Relaxed structures from a DFT study of one Al atom on free-standing monolayer 1H-MoS2 with one S vacancy in the upper face, at 6% biaxial tension

They can include metastable forms and reference structures, such as a clean host or a free molecule. Learned potentials proposed many of the starting structures, and made any amorphous part.

A slab (AlMo27S53, net moment 1 μB), relaxed in r2SCAN+rVV10:
81
Lattice="15.1323 8.7367 0 -15.1323 8.7367 0 0 0 17" pbc="T T F"
Al -0.013 15.699 6.177
S -5.063 2.926 7.815
S 5.059 2.922 7.815
S -1.71 2.978 7.772
S 1.701 2.968 7.774
S -10.066 5.823 7.82
S -6.719 5.829 7.815
S -3.369 5.847 7.811
S -0.001 5.83 7.822
S 3.366 5.841 7.811
S 6.715 5.826 7.816
S 10.061 5.821 7.819
S -11.694 8.731 7.765
S -8.376 8.738 7.809
S -5.041 8.739 7.817
S -1.683 8.731 7.815
S 1.682 8.73 7.814
S 5.039 8.734 7.817
S 8.374 8.738 7.811
S 11.687 8.728 7.77
S -3.375 11.633 7.812
S 0.002 11.619 7.81
S 3.377 11.628 7.812
S -6.723 11.651 7.817
S 6.721 11.651 7.817
S -1.729 14.536 7.77
S 1.73 14.523 7.764
S -0.004 0.005 8.002
Mo -1.823 1.058 9.231
Mo -13.311 9.775 9.238
Mo -6.733 3.891 9.316
Mo -3.373 3.912 9.309
Mo -0.002 3.884 9.315
Mo 3.368 3.905 9.309
Mo 6.729 3.888 9.318
Mo -11.748 6.803 9.31
Mo -8.388 6.8 9.316
Mo -5.043 6.802 9.32
Mo -1.687 6.801 9.317
Mo 1.684 6.8 9.317
Mo 5.039 6.798 9.32
Mo 8.386 6.797 9.316
Mo 11.736 6.802 9.311
Mo -10.054 9.705 9.307
Mo -6.716 9.711 9.319
Mo -3.362 9.703 9.318
Mo 0.001 9.693 9.314
Mo 3.362 9.699 9.319
Mo 6.712 9.71 9.32
Mo 10.05 9.71 9.308
Mo -5.049 12.618 9.317
Mo -1.688 12.593 9.305
Mo 1.695 12.59 9.306
Mo 5.047 12.615 9.317
Mo 0.023 15.391 9.275
S -5.052 2.918 10.807
S -1.686 2.912 10.798
S 1.681 2.901 10.797
S 5.048 2.914 10.808
S -10.076 5.83 10.811
S -6.721 5.828 10.822
S -3.367 5.835 10.822
S -0.001 5.823 10.812
S 3.362 5.83 10.821
S 6.717 5.825 10.823
S 10.071 5.828 10.815
S -11.759 8.743 10.795
S -8.389 8.739 10.819
S -5.039 8.74 10.823
S -1.681 8.735 10.821
S 1.68 8.733 10.822
S 5.038 8.736 10.823
S 8.386 8.739 10.819
S 11.756 8.754 10.789
S -3.362 11.643 10.816
S 0.001 11.641 10.805
S 3.364 11.637 10.818
S -6.724 11.652 10.821
S 6.721 11.653 10.821
S -1.687 14.557 10.787
S 1.705 14.553 10.8

A slab (AlMo27S53, net moment 1 μB), relaxed in r2SCAN+rVV10:
81
Lattice="15.1323 8.7367 0 -15.1323 8.7367 0 0 0 17" pbc="T T F"
Al 13.642 7.876 6.192
S 11.702 8.716 7.718
S -1.733 14.513 7.718
S -5.066 2.931 7.798
S 5.057 2.92 7.798
S -1.706 2.988 7.751
S 1.708 2.985 7.751
S -10.076 5.819 7.806
S -6.726 5.828 7.8
S -3.372 5.848 7.796
S 0.001 5.838 7.805
S 3.369 5.85 7.794
S 6.715 5.825 7.797
S 10.053 5.804 7.788
S -11.694 8.724 7.751
S -8.382 8.73 7.794
S -5.047 8.731 7.801
S -1.683 8.732 7.799
S 1.684 8.735 7.8
S 5.038 8.738 7.801
S 8.37 8.739 7.79
S -6.73 11.64 7.797
S -3.379 11.617 7.79
S 0.005 11.621 7.798
S 3.378 11.63 7.796
S 6.72 11.651 7.799
S 1.735 14.503 7.751
S 0.011 0.006 7.99
Mo -1.805 1.078 9.216
Mo 1.831 1.058 9.219
Mo 0.031 15.372 9.217
Mo -6.736 3.89 9.299
Mo -3.373 3.913 9.293
Mo 0.001 3.891 9.295
Mo 3.371 3.913 9.29
Mo 6.728 3.885 9.299
Mo -11.762 6.793 9.295
Mo -8.396 6.796 9.302
Mo -5.048 6.799 9.305
Mo -1.687 6.803 9.302
Mo 1.687 6.805 9.302
Mo 5.043 6.801 9.303
Mo 8.389 6.796 9.293
Mo 11.738 6.777 9.266
Mo -10.059 9.7 9.29
Mo -6.722 9.704 9.303
Mo -3.367 9.696 9.301
Mo 0.001 9.696 9.299
Mo 3.364 9.703 9.305
Mo 6.714 9.71 9.301
Mo 10.045 9.713 9.29
Mo -5.053 12.605 9.293
Mo -1.698 12.579 9.29
Mo 1.702 12.596 9.293
Mo 5.047 12.611 9.302
S 11.762 8.744 10.745
S -1.68 14.551 10.745
S -1.681 2.92 10.783
S 1.687 2.915 10.78
S 5.046 2.914 10.789
S -10.084 5.824 10.796
S -6.726 5.824 10.808
S -3.369 5.835 10.806
S 0.001 5.829 10.795
S 3.366 5.836 10.805
S 6.722 5.825 10.802
S 10.078 5.819 10.784
S -11.765 8.741 10.78
S -8.396 8.735 10.805
S -5.045 8.735 10.807
S -1.682 8.734 10.805
S 1.681 8.737 10.807
S 5.042 8.737 10.807
S 8.391 8.738 10.799
S -6.727 11.647 10.802
S -3.37 11.635 10.799
S -0.003 11.64 10.789
S 3.369 11.639 10.806
S 6.723 11.65 10.805
S 10.079 11.652 10.789
S 1.688 14.557 10.783

A slab (AlMo27S53, net moment 1 μB), relaxed in r2SCAN+rVV10:
81
Lattice="15.1323 8.7367 0 -15.1323 8.7367 0 0 0 17" pbc="T T F"
Al 1.49 16.611 6.193
S -11.702 8.715 7.718
S 1.734 14.511 7.717
S -5.057 2.918 7.798
S 5.066 2.93 7.797
S -1.707 2.983 7.752
S 1.706 2.986 7.751
S -10.052 5.803 7.788
S -6.715 5.824 7.797
S -3.369 5.848 7.794
S -0.001 5.836 7.806
S 3.372 5.846 7.796
S 6.726 5.827 7.8
S 10.076 5.818 7.805
S -8.37 8.738 7.79
S -5.038 8.736 7.8
S -1.684 8.733 7.8
S 1.683 8.73 7.799
S 5.047 8.729 7.8
S 8.383 8.728 7.794
S 11.695 8.722 7.751
S -6.72 11.649 7.799
S -3.378 11.628 7.796
S -0.005 11.619 7.797
S 3.38 11.614 7.79
S 6.73 11.639 7.797
S -1.734 14.501 7.751
S 15.121 8.741 7.99
Mo -1.831 1.056 9.219
Mo 1.804 1.077 9.217
Mo -0.031 15.369 9.216
Mo -6.728 3.883 9.298
Mo -3.371 3.911 9.29
Mo -0.001 3.89 9.295
Mo 3.374 3.911 9.293
Mo 6.736 3.889 9.299
Mo -11.738 6.776 9.266
Mo -8.389 6.794 9.293
Mo -5.042 6.799 9.303
Mo -1.687 6.803 9.302
Mo 1.687 6.801 9.302
Mo 5.048 6.797 9.305
Mo 8.396 6.794 9.302
Mo 11.762 6.791 9.295
Mo -10.045 9.712 9.289
Mo -6.714 9.708 9.301
Mo -3.364 9.701 9.305
Mo -0.001 9.694 9.299
Mo 3.367 9.695 9.301
Mo 6.722 9.702 9.303
Mo 10.059 9.699 9.29
Mo -5.047 12.61 9.302
Mo -1.702 12.594 9.292
Mo 1.699 12.578 9.289
Mo 5.053 12.603 9.293
S -11.762 8.742 10.745
S 1.681 14.55 10.745
S -5.046 2.913 10.789
S -1.687 2.913 10.78
S 1.682 2.919 10.783
S -10.078 5.817 10.784
S -6.722 5.823 10.802
S -3.366 5.834 10.805
S -0.001 5.827 10.796
S 3.369 5.833 10.806
S 6.726 5.823 10.807
S 10.085 5.822 10.795
S -8.391 8.737 10.799
S -5.042 8.736 10.807
S -1.68 8.735 10.807
S 1.682 8.733 10.805
S 5.045 8.733 10.807
S 8.396 8.733 10.805
S 11.765 8.74 10.78
S -10.079 11.65 10.789
S -6.723 11.648 10.805
S -3.368 11.637 10.806
S 0.003 11.639 10.788
S 3.37 11.633 10.799
S 6.728 11.645 10.802
S -1.688 14.556 10.783

A slab (AlMo27S53, net moment 1 μB), relaxed in r2SCAN+rVV10:
81
Lattice="15.1323 8.7367 0 -15.1323 8.7367 0 0 0 17" pbc="T T F"
S -5.059 2.92 7.009
S 5.057 2.92 7.009
S -1.702 3.003 6.985
S 1.7 3.003 6.985
S -10.067 5.811 7.02
S -6.718 5.823 7.009
S -0.001 5.85 7.02
S 6.716 5.824 7.009
S 10.065 5.812 7.021
S -3.371 5.862 7.002
S 3.369 5.862 7.002
S -11.682 8.708 6.985
S -8.371 8.724 7.002
S -5.045 8.736 7.009
S -1.686 8.744 7.009
S 1.684 8.744 7.008
S 5.043 8.736 7.009
S 8.369 8.724 7.003
S 11.679 8.708 6.985
S -6.731 11.642 7.009
S -3.393 11.623 7.002
S -0.001 11.633 7.009
S 3.391 11.623 7.002
S 6.729 11.642 7.009
S -1.752 14.498 6.985
S 1.75 14.498 6.985
S -0.001 0 7.242
Mo -1.876 1.082 8.448
Mo 1.874 1.082 8.448
Mo -0.001 15.308 8.448
Mo -6.73 3.885 8.507
Mo -3.378 3.932 8.498
Mo -0.001 3.914 8.518
Mo 3.376 3.932 8.498
Mo 6.728 3.885 8.507
Mo -11.744 6.779 8.518
Mo -8.386 6.79 8.512
Mo -5.045 6.804 8.512
Mo -1.689 6.816 8.512
Mo 1.687 6.816 8.512
Mo 5.043 6.804 8.512
Mo 8.384 6.79 8.512
Mo 11.741 6.779 8.518
Mo -10.039 9.695 8.498
Mo -6.719 9.703 8.512
Mo -3.372 9.703 8.512
Mo -0.001 9.703 8.507
Mo 3.369 9.703 8.512
Mo 6.717 9.703 8.512
Mo 10.037 9.695 8.498
Mo -5.06 12.603 8.512
Mo -1.718 12.583 8.498
Mo 1.716 12.583 8.497
Mo 5.058 12.603 8.512
Al -0.001 0 9.819
S -5.054 2.917 9.994
S -1.721 2.947 10.005
S 1.719 2.947 10.005
S 5.052 2.917 9.994
S -10.069 5.813 10.007
S -6.718 5.82 10.013
S -3.368 5.849 10.013
S -0.001 5.847 10.007
S 3.366 5.849 10.013
S 6.716 5.82 10.013
S 10.067 5.812 10.007
S -8.384 8.728 10.013
S -5.045 8.736 10.015
S -1.683 8.746 10.013
S 1.681 8.746 10.013
S 5.043 8.736 10.015
S 8.382 8.728 10.014
S -11.721 8.752 10.005
S 11.719 8.752 10.005
S -6.735 11.643 10.013
S -3.383 11.632 10.013
S -0.001 11.638 9.994
S 3.381 11.632 10.013
S 6.732 11.643 10.013
S -1.694 14.51 10.005
S 1.692 14.51 10.005

A slab (AlMo27S53, net moment 1 μB), relaxed in r2SCAN+rVV10:
81
Lattice="15.1323 8.7367 0 -15.1323 8.7367 0 0 0 17" pbc="T T F"
S 1.673 3.211 6.881
S 5 2.89 7.02
S -1.723 2.983 6.983
S -6.66 5.779 7.033
S -3.364 5.843 7.025
S 6.639 5.792 7.02
S 9.897 5.758 7.012
S -0.041 5.922 7.018
S 3.342 5.923 7.009
S -8.442 8.707 7.036
S -5.101 8.695 7.032
S 5.044 8.732 7.032
S 8.373 8.69 7.03
S 11.671 8.717 7.004
S -1.714 8.769 7.036
S 1.659 8.786 7.038
S -6.818 11.595 7.027
S -3.508 11.552 7.029
S 6.805 11.569 7.034
S 10.103 11.629 7.035
S -2.02 14.382 6.963
S 5.285 14.401 6.981
S 0.062 0.248 7.112
S -11.811 8.628 7.057
S 3.434 11.602 7.06
S -0.024 11.695 7.082
S 1.932 14.505 7.088
Mo 1.773 1.424 8.412
Mo -1.803 1.068 8.466
Mo -3.361 3.909 8.529
Mo 6.65 3.853 8.527
Mo -0.027 3.982 8.497
Mo 3.35 3.996 8.499
Mo -8.318 6.736 8.543
Mo 8.293 6.745 8.532
Mo 11.509 6.744 8.521
Mo -5.031 6.772 8.539
Mo -1.711 6.839 8.533
Mo 5.012 6.812 8.532
Mo 1.654 6.856 8.528
Mo -10.122 9.684 8.53
Mo -6.784 9.665 8.539
Mo -3.444 9.659 8.538
Mo -0.03 9.737 8.545
Mo 3.382 9.683 8.548
Mo 6.739 9.658 8.542
Mo 10.051 9.679 8.532
Mo -1.88 12.505 8.543
Mo -5.173 12.561 8.533
Mo 8.455 12.574 8.542
Al -0.891 15.506 8.539
Mo 5.18 12.532 8.554
Mo 1.787 12.552 8.576
Mo 3.756 15.282 8.561
Mo 1.462 16.379 8.585
S -1.672 2.93 10.008
S 4.979 2.9 10.016
S 1.656 3.111 10.034
S -3.354 5.833 10.044
S 6.638 5.788 10.04
S 9.903 5.766 10.046
S -0.034 5.889 10.022
S 3.333 5.891 10.032
S -11.935 8.691 10
S -8.452 8.711 10.038
S -5.101 8.696 10.046
S 8.384 8.684 10.04
S 11.728 8.725 10.008
S -1.717 8.758 10.041
S 1.657 8.767 10.043
S -6.823 11.602 10.039
S -3.516 11.55 10.045
S 10.117 11.623 10.035
S -0.04 11.681 10.027
S -6.654 5.781 10.05
S 5.048 8.717 10.051
S 3.448 11.586 10.058
S 6.815 11.563 10.06
S -2.038 14.364 10.104
S 5.304 14.406 10.119
S 1.972 14.504 10.081

A slab (AlMo27S53, net moment 1 μB), relaxed in r2SCAN+rVV10:
81
Lattice="15.1323 8.7367 0 -15.1323 8.7367 0 0 0 17" pbc="T T F"
S -2.19 14.274 6.599
S 1.681 3.052 7.042
S 11.643 8.794 7.015
S -5.072 2.943 7.12
S -1.752 3.033 7.068
S 6.666 5.778 7.141
S 9.912 5.787 7.073
S -3.388 5.879 7.128
S -0.027 5.868 7.128
S 3.352 5.853 7.129
S -1.714 8.744 7.136
S 1.677 8.733 7.137
S 5.044 8.702 7.132
S 8.345 8.712 7.109
S -3.477 11.54 7.096
S 0.052 11.619 7.129
S 6.749 11.616 7.143
S 5.162 14.489 7.144
S -6.702 5.824 7.151
S -11.691 8.675 7.207
S -8.433 8.743 7.191
S -5.098 8.73 7.16
S -10.109 11.606 7.176
S -6.791 11.613 7.159
S 3.414 11.603 7.169
S -0.058 0.076 7.417
S 1.671 14.611 7.444
Al -0.554 15.313 7.489
Mo 11.629 6.82 8.446
Mo -1.89 1.137 8.538
Mo -1.764 12.535 8.491
Mo 1.763 1.172 8.567
Mo -3.389 3.948 8.621
Mo -0.032 3.921 8.606
Mo 3.342 3.925 8.627
Mo -1.707 6.822 8.635
Mo 1.666 6.807 8.633
Mo 5.027 6.779 8.644
Mo 8.338 6.769 8.62
Mo -3.412 9.689 8.645
Mo -0.018 9.697 8.628
Mo 3.39 9.657 8.647
Mo 6.719 9.674 8.635
Mo 10.027 9.705 8.59
Mo -5.103 12.602 8.621
Mo 8.418 12.609 8.641
Mo 6.686 3.862 8.668
Mo -8.355 6.77 8.67
Mo -5.047 6.805 8.658
Mo -10.109 9.68 8.704
Mo -6.755 9.697 8.684
Mo 1.77 12.472 8.729
Mo 5.115 12.569 8.668
Mo 3.603 15.38 8.74
Mo 1.034 16.184 9.316
S -1.359 14.835 9.613
S 11.719 8.721 10.035
S -1.72 2.96 10.11
S 1.653 2.982 10.12
S -0.024 5.841 10.122
S 3.34 5.841 10.143
S 10.087 5.837 10.066
S -1.7 8.748 10.14
S 1.664 8.729 10.135
S 8.39 8.711 10.12
S -0.078 11.646 10.101
S 10.089 11.638 10.114
S -3.382 11.675 10.094
S 4.992 2.909 10.161
S -9.898 5.742 10.223
S -6.683 5.803 10.164
S 6.694 5.807 10.155
S -3.37 5.852 10.15
S -12.041 8.624 10.184
S -8.423 8.72 10.19
S -5.064 8.735 10.173
S 5.054 8.697 10.15
S 3.449 11.527 10.184
S 6.774 11.594 10.154
S -6.749 11.653 10.163
S 2.082 14.313 10.401

A slab (AlMo27S53, net moment 1 μB), relaxed in r2SCAN+rVV10:
81
Lattice="15.1323 8.7367 0 -15.1323 8.7367 0 0 0 17" pbc="T T F"
S -1.671 2.999 6.944
S 11.554 8.639 6.903
S -1.841 14.411 6.912
S 1.719 14.399 6.912
S -0.326 17.263 6.947
S 1.735 3.253 7.022
S -6.684 5.754 6.993
S -3.373 5.837 6.987
S 6.667 5.793 7.024
S -0.026 5.967 7.011
S 3.344 6.136 6.956
S -8.253 8.587 6.953
S -11.631 8.657 6.989
S -5.042 8.705 7.005
S 8.328 8.693 6.991
S -1.727 8.768 6.994
S 5.045 8.802 7.004
S 1.639 8.854 6.993
S -6.817 11.619 7.022
S -3.466 11.6 6.991
S -0.069 11.637 6.987
S 3.382 11.626 6.986
S 6.744 11.627 6.991
S 10.08 11.614 6.984
S -5.138 14.501 7.003
S 5.085 14.484 6.996
S 4.878 2.849 7.084
Al -13.726 8.729 8.333
Mo 13.152 9.717 8.305
Mo -0.076 15.209 8.362
Mo -3.365 3.888 8.47
Mo 6.654 3.862 8.53
Mo -0.028 4.055 8.505
Mo 3.314 4.38 8.536
Mo -8.337 6.703 8.507
Mo -5.036 6.76 8.504
Mo 8.341 6.764 8.51
Mo -1.725 6.856 8.503
Mo 5.035 6.903 8.523
Mo 1.658 6.981 8.515
Mo -9.807 9.452 8.525
Mo -6.714 9.648 8.516
Mo -3.4 9.696 8.508
Mo -0.055 9.75 8.5
Mo 6.718 9.72 8.508
Mo 10.005 9.654 8.476
Mo 3.349 9.753 8.508
Mo -5.126 12.571 8.509
Mo -1.792 12.564 8.483
Mo 1.672 12.559 8.476
Mo 5.071 12.575 8.5
Mo 8.426 12.573 8.496
Mo 3.366 15.374 8.48
Mo -3.444 15.468 8.475
Mo 3.03 1.858 8.55
S -1.663 2.872 9.92
S 11.707 8.687 9.944
S 4.898 2.84 9.997
S 1.717 3.269 10.043
S -6.68 5.744 10.012
S -3.368 5.805 9.999
S 6.681 5.806 10.022
S -0.041 5.959 10.006
S -11.607 8.632 10.014
S -5.035 8.698 10.016
S 8.364 8.707 10.01
S -1.722 8.77 10.016
S 5.047 8.816 10.025
S 1.631 8.867 10.024
S -6.8 11.62 10.018
S -3.442 11.619 10.014
S 6.748 11.635 10.014
S 10.105 11.603 9.977
S -0.063 11.661 9.985
S 3.363 11.651 10.004
S -5.105 14.521 9.995
S -1.75 14.509 9.964
S 1.641 14.461 9.964
S 5.062 14.484 10.001
S 3.339 6.152 10.097
S -8.246 8.577 10.081

A slab (AlMo27S53, net moment 1 μB), relaxed in r2SCAN+rVV10:
81
Lattice="15.1323 8.7367 0 -15.1323 8.7367 0 0 0 17" pbc="T T F"
S 1.679 3.257 6.883
S -1.982 14.368 6.942
S 5.005 2.902 7.027
S -1.736 3.08 6.968
S -6.701 5.787 7.038
S 6.667 5.806 7.023
S 9.943 5.751 7.017
S -3.399 5.871 7.023
S 3.364 5.939 7.008
S -0.042 5.956 7.013
S -8.472 8.713 7.043
S -5.127 8.701 7.031
S 5.053 8.747 7.028
S 8.397 8.699 7.025
S 11.729 8.695 7.006
S -1.74 8.755 7.032
S 1.671 8.774 7.032
S -3.494 11.534 7.015
S -6.809 11.599 7.029
S -0.031 11.594 7.039
S 6.779 11.578 7.034
S 10.091 11.635 7.032
S 5.229 14.405 6.984
S 0.046 0.311 7.148
S -11.859 8.64 7.072
S 3.385 11.611 7.05
S 1.847 14.514 7.069
Mo -1.778 1.191 8.426
Mo 1.756 1.485 8.424
Mo -3.39 3.947 8.527
Mo 6.665 3.864 8.529
Mo -0.025 4.035 8.493
Mo 3.364 4.022 8.503
Mo -8.368 6.739 8.546
Mo 11.592 6.706 8.508
Mo -5.066 6.787 8.541
Mo -1.729 6.848 8.531
Mo 5.032 6.829 8.531
Mo 8.333 6.757 8.528
Mo 1.665 6.864 8.526
Mo -10.143 9.697 8.537
Mo -6.8 9.67 8.541
Mo -3.462 9.656 8.539
Mo -0.037 9.695 8.539
Mo 3.378 9.695 8.543
Mo 6.746 9.665 8.539
Mo 10.082 9.676 8.52
Mo -1.831 12.435 8.529
Mo -5.144 12.55 8.531
Mo 8.433 12.577 8.54
Al -0.382 14.748 8.481
Mo 1.685 12.517 8.559
Mo 5.134 12.535 8.551
Mo 3.692 15.28 8.561
Mo 1.442 16.451 8.588
S 4.988 2.915 10.019
S -1.678 3.005 10.004
S 1.654 3.164 10.044
S -6.694 5.784 10.049
S 6.669 5.805 10.036
S 9.959 5.763 10.028
S -3.385 5.856 10.045
S -0.035 5.921 10.023
S 3.355 5.912 10.033
S -11.961 8.724 10.018
S -8.478 8.717 10.042
S -1.738 8.747 10.042
S 5.055 8.735 10.048
S 8.414 8.695 10.033
S 11.81 8.709 9.966
S 1.668 8.758 10.041
S -6.811 11.609 10.039
S -0.048 11.59 10.045
S 10.109 11.621 10.028
S -5.125 8.703 10.052
S -3.493 11.545 10.052
S 3.39 11.598 10.052
S 6.789 11.57 10.054
S -1.961 14.388 10.069
S 5.245 14.406 10.117
S 1.868 14.512 10.074

A slab (AlMo27S53, net moment 1 μB), relaxed in r2SCAN+rVV10:
81
Lattice="15.1323 8.7367 0 -15.1323 8.7367 0 0 0 17" pbc="T T F"
S -5.066 2.924 7.006
S 5.04 2.924 7.006
S -1.733 2.955 6.994
S 1.707 2.955 6.994
S -10.08 5.819 6.993
S -6.73 5.827 6.988
S 6.704 5.827 6.988
S 10.054 5.819 6.993
S -3.381 5.856 6.987
S -0.013 5.854 6.993
S 3.354 5.856 6.987
S -8.396 8.734 6.987
S -5.057 8.743 6.986
S 5.031 8.743 6.986
S 8.37 8.735 6.987
S -11.732 8.758 6.995
S -1.695 8.753 6.987
S 1.669 8.753 6.987
S 11.706 8.758 6.994
S -6.747 11.65 6.988
S -3.395 11.639 6.987
S -0.013 11.645 7.006
S 3.369 11.639 6.987
S 6.721 11.65 6.988
S -1.706 14.517 6.995
S 1.679 14.517 6.995
Al -0.013 0.008 7.18
Mo -6.741 3.891 8.493
Mo -3.39 3.939 8.502
Mo -0.013 3.921 8.482
Mo 3.364 3.939 8.502
Mo 6.716 3.891 8.494
Mo -11.755 6.786 8.482
Mo -8.398 6.797 8.489
Mo -5.057 6.811 8.489
Mo -1.701 6.823 8.488
Mo 1.675 6.823 8.488
Mo 5.031 6.811 8.488
Mo 8.372 6.797 8.489
Mo 11.729 6.786 8.482
Mo -10.051 9.701 8.503
Mo -6.73 9.709 8.489
Mo -3.383 9.709 8.489
Mo -0.013 9.71 8.493
Mo 3.357 9.709 8.488
Mo 6.705 9.709 8.489
Mo 10.025 9.701 8.502
Mo -5.072 12.609 8.489
Mo -1.73 12.589 8.502
Mo 1.704 12.589 8.502
Mo 5.046 12.609 8.489
Mo -1.888 1.089 8.551
Mo 1.862 1.089 8.551
Mo -0.013 15.317 8.552
S -0.013 0.008 9.757
S -5.071 2.926 9.991
S 5.045 2.927 9.991
S -1.714 3.01 10.014
S 1.688 3.01 10.014
S -10.079 5.818 9.98
S -6.73 5.83 9.992
S 6.704 5.83 9.992
S 10.053 5.818 9.98
S -3.383 5.869 9.998
S -0.013 5.856 9.98
S 3.357 5.869 9.998
S -11.693 8.715 10.014
S -8.383 8.73 9.998
S -5.057 8.743 9.992
S 5.031 8.743 9.991
S 8.357 8.73 9.998
S 11.668 8.715 10.014
S -1.697 8.75 9.992
S 1.672 8.75 9.992
S -6.743 11.649 9.992
S -3.405 11.63 9.998
S -0.013 11.639 9.991
S 3.379 11.63 9.998
S 6.717 11.649 9.992
S -1.763 14.505 10.014
S 1.737 14.505 10.014

A slab (Mo27S53), relaxed in r2SCAN+rVV10:
80
Lattice="15.1323 8.7367 0 -15.1323 8.7367 0 0 0 17" pbc="T T F"
S -5.081 2.957 7.02
S -1.733 3.045 6.974
S 1.726 3.045 6.974
S 5.074 2.957 7.02
S -10.074 5.839 7.018
S 10.067 5.839 7.018
S -6.731 5.855 7.014
S -3.385 5.889 7.008
S -0.003 5.869 7.019
S 3.378 5.889 7.008
S 6.724 5.855 7.014
S -11.656 8.749 6.974
S 11.649 8.748 6.973
S -8.367 8.759 7.008
S -5.047 8.762 7.015
S -1.688 8.757 7.015
S 1.681 8.757 7.015
S 5.04 8.762 7.015
S 8.36 8.759 7.007
S -3.39 11.638 7.009
S -0.004 11.635 7.022
S 3.383 11.638 7.008
S -6.723 11.673 7.014
S 6.716 11.673 7.014
S -1.754 14.491 6.974
S 1.747 14.491 6.974
S -0.004 0.025 7.68
Mo -1.927 1.135 8.419
Mo 1.919 1.135 8.419
Mo -0.003 15.279 8.42
Mo -6.748 3.919 8.516
Mo -0.003 3.934 8.51
Mo 6.741 3.919 8.516
Mo -3.395 3.968 8.513
Mo 3.388 3.968 8.513
Mo -11.751 6.807 8.51
Mo -8.394 6.824 8.516
Mo -5.056 6.832 8.521
Mo -1.696 6.832 8.517
Mo 1.689 6.833 8.516
Mo 5.049 6.832 8.521
Mo 8.387 6.824 8.516
Mo 11.744 6.807 8.511
Mo -10.026 9.727 8.512
Mo -6.715 9.734 8.521
Mo -3.372 9.719 8.521
Mo -0.003 9.711 8.517
Mo 3.365 9.719 8.521
Mo 6.708 9.734 8.52
Mo 10.019 9.727 8.512
Mo -5.053 12.628 8.516
Mo -1.722 12.591 8.514
Mo 1.715 12.59 8.514
Mo 5.046 12.629 8.516
S 5.063 2.95 10.005
S -5.07 2.95 10.005
S -1.726 2.966 10.003
S 1.719 2.966 10.003
S -10.084 5.845 10.007
S 10.077 5.845 10.008
S -6.733 5.853 10.024
S -3.382 5.878 10.025
S -0.003 5.858 10.008
S 3.375 5.878 10.026
S 6.726 5.853 10.024
S -11.727 8.782 10.003
S -8.378 8.761 10.025
S -5.048 8.762 10.027
S -1.686 8.756 10.025
S 1.68 8.756 10.025
S 5.041 8.762 10.026
S 8.37 8.761 10.025
S 11.72 8.783 10.003
S -3.384 11.646 10.026
S -0.004 11.648 10.007
S 3.377 11.646 10.026
S -6.724 11.675 10.024
S 6.717 11.675 10.024
S -1.689 14.537 10.003
S 1.683 14.537 10.003
